Relaxed structures: I4/mmm Sr2TiO4(001) on P42/mnm SnO2(100)

5 cells of Sr2TiO4(001) on 5 of SnO2(100), with [1-10] along [01-1]; the film is strained by +4.7% and −3.4% in the plane and −0.1% along its normal. The learned potential PET-MAD placed the film on the substrate, for up to three pairs of terminations. DFT then relaxed up to 6 Å on each side of the interface, with the rest of the substrate held and the rest of the film rigid, and the same atoms of each slab alone.

The interface (140 O, 40 Sn, 30 Sr and 15 Ti atoms), relaxed in r2SCAN+rVV10:
225
Lattice="3.2048 4.7519 0 -9.6145 9.5039 0 0 0 51.2" pbc="T T F"
O -0.001 1.725 6.771
O -6.41 6.477 6.771
O -3.206 6.477 6.771
O -0.001 6.477 6.771
O -6.41 11.229 6.771
Sn -1.603 2.321 7.805
Sn -4.808 7.073 7.805
Sn -1.604 7.073 7.805
Sn -8.013 11.825 7.805
Sn -4.808 11.825 7.805
O -3.205 3.425 8.664
O 0 3.425 8.664
O -6.41 8.177 8.664
O -3.205 8.177 8.664
O -6.41 12.929 8.664
O -4.809 5.725 9.322
O -1.604 5.725 9.322
O 1.601 5.725 9.322
O -8.013 10.477 9.322
O -4.809 10.477 9.322
Sn -0.001 0.005 10.207
Sn -3.206 4.757 10.207
Sn -0.001 4.757 10.207
Sn -6.411 9.509 10.207
Sn -3.206 9.509 10.207
O -1.604 3.822 11.114
O 1.601 3.822 11.114
O -8.013 8.574 11.114
O -4.809 8.574 11.114
O -1.604 8.574 11.114
O 0 1.451 11.666
O -3.205 6.203 11.666
O 0 6.203 11.666
O -6.41 10.955 11.666
O -3.205 10.955 11.666
Sn -1.602 2.376 12.579
Sn 1.602 2.376 12.579
Sn -4.807 7.128 12.579
Sn -1.602 7.128 12.579
Sn -4.807 11.88 12.579
O -3.205 3.3 13.502
O 0 3.3 13.502
O -6.41 8.052 13.502
O -3.205 8.052 13.502
O -6.41 12.803 13.502
O -4.807 5.676 14.031
O -1.602 5.676 14.031
O 1.602 5.676 14.031
O -8.012 10.427 14.031
O -4.807 10.427 14.031
Sn 0 0 14.955
Sn -3.205 4.752 14.955
Sn 0 4.752 14.955
Sn -6.41 9.504 14.955
Sn -3.205 9.504 14.955
O -1.602 3.828 15.878
O 1.602 3.828 15.878
O -8.012 8.58 15.878
O -4.807 8.58 15.878
O -1.602 8.58 15.878
O 0 1.452 16.407
O -3.205 6.204 16.407
O 0 6.204 16.407
O -6.41 10.956 16.407
O -3.205 10.956 16.407
Sn -1.602 2.376 17.331
Sn 1.602 2.376 17.331
Sn -4.807 7.128 17.331
Sn -1.602 7.128 17.331
Sn -4.807 11.88 17.331
O -3.205 3.3 18.254
O 0 3.3 18.254
O -6.41 8.052 18.254
O -3.205 8.052 18.254
O -6.41 12.803 18.254
O -4.807 5.676 18.783
O -1.602 5.676 18.783
O 1.602 5.676 18.783
O -8.012 10.427 18.783
O -4.807 10.427 18.783
Sn 0 0 19.707
Sn -3.205 4.752 19.707
Sn 0 4.752 19.707
Sn -6.41 9.504 19.707
Sn -3.205 9.504 19.707
O -1.604 3.806 20.64
O -8.009 8.58 20.613
O -4.808 8.567 20.573
O -1.603 8.573 20.61
O 1.604 3.826 20.66
O -3.209 6.191 21.137
O 0.034 1.417 21.212
O 0.006 6.183 21.153
O -3.248 10.94 21.175
O -6.404 10.955 21.206
Sn -4.823 7.137 21.989
Sn -1.597 7.097 22.031
Sn -1.597 2.291 22.104
Sn -4.836 11.957 22.12
Sn -7.985 11.88 22.18
O -3.223 3.304 22.947
O -6.364 8.119 22.913
O -3.196 8.078 22.886
O -0.045 3.276 23.004
O -6.408 12.903 23.076
O -4.805 5.797 23.502
O -1.613 5.751 23.56
O -4.798 10.564 23.619
O 1.524 5.75 23.713
O -7.947 10.51 23.727
Sn -3.255 4.724 24.341
Sn -3.194 9.481 24.303
Sn -0.042 4.602 24.499
Sn -6.349 9.406 24.476
Sn -9.587 9.485 24.777
O -7.821 8.483 25.43
O -4.674 8.714 25.405
O 1.485 3.816 25.492
O -1.758 4.187 25.544
O -1.654 8.944 25.476
O 0.035 0.962 26.453
O -5.691 10.239 27.625
Sr -7.953 11.772 27.628
O -4.782 6.541 27.718
Sr -7.006 7.896 27.747
Sr -3.268 8.678 27.719
Sr 1.181 6.002 27.814
O -1.084 7.146 27.815
O -0.33 3.842 27.873
Sr -2.589 4.99 27.859
O -5.824 12.286 29.384
O -0.078 1.651 29.512
Ti -5.544 10.276 29.481
O -3.631 10.728 29.511
O -4.588 4.535 29.581
Ti -4.891 6.428 29.582
O -5.233 8.388 29.649
O -7.509 9.793 29.574
O -2.322 3.113 29.657
Ti -0.422 3.619 29.692
O 1.589 4.135 29.68
O -2.989 6.927 29.749
Ti -1.083 7.364 29.683
O -0.762 5.481 29.944
Ti -9.365 9.32 29.89
Sr -7.079 7.801 31.45
Sr -2.75 4.985 31.507
Sr 1.159 6.062 31.513
Sr -3.311 8.879 31.45
Sr -7.748 11.672 31.469
O -4.99 6.399 31.636
O -5.543 10.418 31.563
O -0.359 3.407 31.686
O -1.003 7.542 31.696
O -9.323 9.283 31.694
O -2.656 5.031 33.951
O 1.19 5.982 33.951
O -7.143 7.882 33.951
O -3.297 8.833 33.951
O -7.784 11.684 33.951
Sr -0.413 3.605 34.111
Sr -4.899 6.456 34.111
Sr -1.054 7.407 34.111
Sr -9.386 9.307 34.111
Sr -5.54 10.258 34.111
O -0.093 1.704 35.937
O -2.337 3.13 35.937
O 1.509 4.08 35.937
O -4.58 4.555 35.937
Ti -2.656 5.031 35.937
O -0.734 5.506 35.937
Ti 1.19 5.981 35.937
O -2.978 6.931 35.937
Ti -7.143 7.882 35.937
O -5.221 8.357 35.937
Ti -3.297 8.832 35.937
O -7.465 9.783 35.937
O -3.619 10.733 35.937
Ti -7.784 11.684 35.937
O -5.862 12.159 35.937
Sr -0.413 3.606 37.762
Sr -4.9 6.457 37.762
Sr -1.054 7.407 37.762
Sr -9.387 9.308 37.762
Sr -5.541 10.258 37.762
O -2.656 5.032 37.923
O 1.19 5.982 37.923
O -7.143 7.883 37.923
O -3.297 8.834 37.923
O -7.784 11.685 37.923
O -0.441 3.578 40.234
O -4.928 6.429 40.234
O -1.082 7.379 40.234
O -5.569 10.23 40.234
O -6.21 14.032 40.234
Sr -2.638 5.055 40.388
Sr 1.208 6.005 40.388
Sr -7.125 7.906 40.388
Sr -3.279 8.856 40.388
Sr -7.766 11.707 40.388
O -0.112 1.697 42.222
O -2.358 3.124 42.23
Ti -0.379 3.643 42.238
O 1.487 4.074 42.23
O -4.599 4.548 42.222
O -0.753 5.498 42.222
Ti -4.865 6.494 42.238
O -2.999 6.925 42.23
Ti -1.02 7.444 42.238
O -5.24 8.349 42.222
Ti -9.352 9.345 42.238
O -7.486 9.777 42.23
Ti -5.506 10.296 42.238
O -3.64 10.727 42.23
O -5.881 12.151 42.222
Sr -2.599 5.107 44.012
Sr 1.247 6.058 44.012
Sr -7.086 7.958 44.012
Sr -3.24 8.909 44.012
Sr -7.727 11.76 44.012
O -0.461 3.555 44.173
O -4.947 6.406 44.173
O -1.102 7.356 44.173
O -5.588 10.207 44.173
O -6.229 14.009 44.173

The strained slab of I4/mmm Sr2TiO4(001) alone (60 O, 30 Sr and 15 Ti atoms), relaxed in r2SCAN+rVV10:
105
Lattice="3.2048 4.7519 0 -9.6145 9.5039 0 0 0 30.24" pbc="T T F"
O -0.442 3.397 6.892
O -4.917 6.263 6.892
O -1.066 7.226 6.892
O -5.569 10.054 6.892
O -6.188 13.883 6.892
Sr -2.589 4.934 7.06
Sr 1.268 5.898 7.059
Sr -7.065 7.799 7.059
Sr -3.222 8.742 7.059
Sr -7.716 11.585 7.059
O -2.336 2.974 8.844
Ti -0.356 3.483 8.829
O 1.51 3.927 8.824
O -0.733 5.348 8.833
Ti -4.842 6.335 8.83
O -2.977 6.778 8.832
Ti -0.997 7.285 8.83
O -5.218 8.199 8.848
O -1.371 9.151 8.847
O -7.464 9.628 8.845
Ti -5.483 10.136 8.83
O -3.618 10.578 8.83
O -5.86 12.001 8.834
Ti -6.124 13.938 8.829
O -0.089 1.548 8.854
Sr -2.611 4.906 10.681
Sr 1.226 5.845 10.681
Sr -7.104 7.748 10.681
Sr -3.254 8.705 10.681
Sr -7.738 11.561 10.681
O -0.406 3.443 10.831
O -4.904 6.279 10.832
O -1.061 7.222 10.832
O -5.536 10.091 10.831
O -6.193 13.87 10.832
O -2.632 4.881 13.135
O 1.213 5.832 13.135
O -7.119 7.733 13.135
O -3.273 8.683 13.135
O -7.76 11.534 13.135
Sr -0.389 3.456 13.295
Sr -4.875 6.307 13.295
Sr -1.03 7.257 13.295
Sr -5.516 10.108 13.295
Sr -6.157 13.91 13.295
O -0.069 1.555 15.121
O -2.313 2.98 15.121
O 1.533 3.931 15.121
Ti -2.632 4.881 15.121
O -0.71 5.356 15.121
Ti 1.213 5.832 15.121
O -2.954 6.782 15.121
Ti -7.119 7.732 15.121
O -5.197 8.207 15.121
Ti -3.273 8.683 15.121
O -1.351 9.158 15.121
O -7.441 9.633 15.121
O -3.595 10.583 15.121
Ti -7.76 11.534 15.121
O -5.838 12.009 15.121
Sr -0.39 3.456 16.946
Sr -4.876 6.307 16.946
Sr -1.03 7.258 16.946
Sr -5.517 10.109 16.946
Sr -6.158 13.91 16.946
O -2.632 4.883 17.107
O 1.214 5.833 17.107
O -7.119 7.734 17.107
O -3.273 8.684 17.107
O -7.76 11.535 17.107
O -0.417 3.428 19.418
O -4.904 6.279 19.418
O -1.058 7.23 19.418
O -5.545 10.081 19.418
O -6.186 13.882 19.418
Sr -2.614 4.905 19.572
Sr 1.232 5.856 19.572
Sr -7.101 7.756 19.572
Sr -3.255 8.707 19.572
Sr -7.742 11.558 19.572
O -0.088 1.547 21.406
O -2.335 2.974 21.414
Ti -0.355 3.493 21.422
O 1.511 3.925 21.414
O -0.729 5.348 21.406
Ti -4.842 6.344 21.422
O -2.976 6.776 21.414
Ti -0.996 7.295 21.422
O -5.216 8.2 21.406
O -1.37 9.15 21.406
O -7.462 9.627 21.414
Ti -5.483 10.146 21.422
O -3.617 10.577 21.414
O -5.857 12.001 21.406
Ti -6.124 13.948 21.422
Sr -2.575 4.958 23.196
Sr 1.271 5.908 23.196
Sr -7.062 7.809 23.196
Sr -3.216 8.759 23.196
Sr -7.703 11.61 23.196
O -0.437 3.405 23.357
O -4.924 6.256 23.357
O -1.078 7.206 23.357
O -5.565 10.058 23.357
O -6.206 13.859 23.357
